Relaxed surfaces of CaNi3Al2 (Cmmm)

Miller indices refer to the conventional cell with roughly a = 5.2 Å, b = 8.5 Å, c = 4.0 Å. A slab's termination, or an adsorbate's site, needn't be the most stable one. Unless it was free, the lattice is the bulk crystal's, which may come from another functional.

A (010) slab (4 Al, 2 Ca and 6 Ni atoms), relaxed in RPBE with the first 6 atoms held:
12
Lattice="4.0288 0 0 0 5.3289 0 0 0 22.3497" pbc="T T F"
Ni 0 0 6.539
Al 2.014 1.352 6.928
Al 2.014 3.977 6.928
Ni 0 2.664 7.47
Ca 0 0 9.176
Ni 2.014 2.664 9.176
Ni 0 2.664 10.708
Al 2.014 1.344 11.376
Al 2.014 3.985 11.376
Ni 0 0 12.062
Ni 2.014 0 13.41
Ca 0 2.664 13.641

A (010) slab (4 Al, 2 Ca and 6 Ni atoms), relaxed in RPBE with the first 6 atoms held:
12
Lattice="4.0288 0 0 0 5.3289 0 0 0 22.3497" pbc="T T F"
Ca 0 2.664 6.212
Ni 2.014 0 6.431
Ni 0 0 7.782
Al 2.014 1.332 8.467
Al 2.014 3.997 8.467
Ni 0 2.664 9.176
Ca 0 0 10.674
Ni 2.014 2.664 10.674
Ni 0 2.664 12.38
Al 2.014 1.352 12.921
Al 2.014 3.977 12.921
Ni 0 0 13.311

A (010) slab with CO added as an adsorbate (8 Al, 1 C, 4 Ca, 12 Ni and 1 O atoms), relaxed in RPBE with the first 12 atoms held:
26
Lattice="4.0288 5.3289 0 -4.0288 5.3289 0 0 0 22.3497" pbc="T T F"
Ni 0 0 6.539
Ni 0 5.329 6.539
Al -2.014 3.977 6.928
Al 2.014 3.977 6.928
Al -2.014 6.681 6.928
Al 2.014 6.681 6.928
Ni 0 2.664 7.47
Ni 0 7.993 7.47
Ca 0 0 9.176
Ni -2.014 2.664 9.176
Ni 2.014 2.664 9.176
Ca 0 5.329 9.176
Ni -0.001 2.664 10.727
Ni -0.001 7.994 10.727
Al -2.015 3.995 11.422
Al 2.013 3.974 11.366
Al -2.015 6.662 11.422
Al 2.013 6.684 11.366
Ni 0.003 5.329 12.025
Ni 4.024 5.329 12.022
Ni 2.013 5.329 13.371
Ni -2.016 5.329 13.596
Ca -0.001 2.664 13.672
Ca -0.001 7.994 13.672
C -2.03 5.329 15.345
O -2.041 5.329 16.525

A (010) slab with CO added as an adsorbate (8 Al, 1 C, 4 Ca, 12 Ni and 1 O atoms), relaxed in RPBE with the first 12 atoms held:
26
Lattice="4.0288 5.3289 0 -4.0288 5.3289 0 0 0 22.3497" pbc="T T F"
Ni 0 0 6.539
Ni 0 5.329 6.539
Al -2.014 3.977 6.928
Al 2.014 3.977 6.928
Al -2.014 6.681 6.928
Al 2.014 6.681 6.928
Ni 0 2.664 7.47
Ni 0 7.993 7.47
Ca 0 0 9.176
Ni -2.014 2.664 9.176
Ni 2.014 2.664 9.176
Ca 0 5.329 9.176
Ni 0 2.634 10.717
Ni 0 8.018 10.707
Al -1.997 3.987 11.404
Al 1.997 3.987 11.404
Al -1.987 6.672 11.378
Al 1.987 6.672 11.378
Ni 0 10.598 12.001
Ni 0 5.292 12.14
Ni -2.156 5.485 13.48
Ni 2.156 5.485 13.48
Ca 0 2.676 13.666
Ca 0 7.809 13.723
C 0 10.599 14.061
O 0 9.729 15.008
